Relaxed surfaces of NdMn2Si2 (I4/mmm)

Miller indices refer to the conventional cell with roughly a = 4.0 Å, c = 10.5 Å. A slab's termination, or an adsorbate's site, needn't be the most stable one. Unless it was free, the lattice is the bulk crystal's, which may come from another functional.

A (001) slab (4 Mn, 2 Nd and 4 Si atoms), relaxed in r2SCAN with the first 5 atoms held:
10
Lattice="4.1233 0 0 0 4.1233 0 0 0 24.7492" pbc="T T F"
Mn 2.062 0 10.374
Mn 0 2.062 10.374
Si 0 0 11.761
Nd 2.062 2.062 12.988
Si 0 0 14.216
Nd 0 0 7.955
Si 2.062 2.062 8.87
Mn 2.062 0 15.537
Mn 0 2.062 15.536
Si 2.062 2.062 16.709
